Relaxed surfaces of FePd3Tl (Cmmm)

Miller indices refer to the conventional cell with roughly a = 4.2 Å, b = 19.6 Å, c = 4.0 Å. A slab's termination, or an adsorbate's site, needn't be the most stable one. Unless it was free, the lattice is the bulk crystal's, which may come from another functional.

A (010) slab (4 Fe, 12 Pd and 4 Tl atoms, net moment 15.5 μB), relaxed in r2SCAN:
20
Lattice="4.0088 0 0 0 4.088 0 0 0 31.9078" pbc="T T F"
Tl 0 2.044 7.196
Pd 2.004 0 7.408
Pd 0 0 9.393
Pd 2.004 2.044 9.388
Fe 2.004 0 11.022
Fe 0 2.044 11.036
Pd 0 0 12.665
Pd 2.004 2.044 12.693
Tl 0 2.044 14.709
Pd 2.004 0 14.886
Pd 2.004 2.044 17.021
Tl 0 0 17.199
Pd 2.004 0 19.215
Pd 0 2.044 19.243
Fe 0 0 20.872
Fe 2.004 2.044 20.886
Pd 2.004 0 22.519
Pd 0 2.044 22.515
Pd 2.004 2.044 24.499
Tl 0 0 24.711
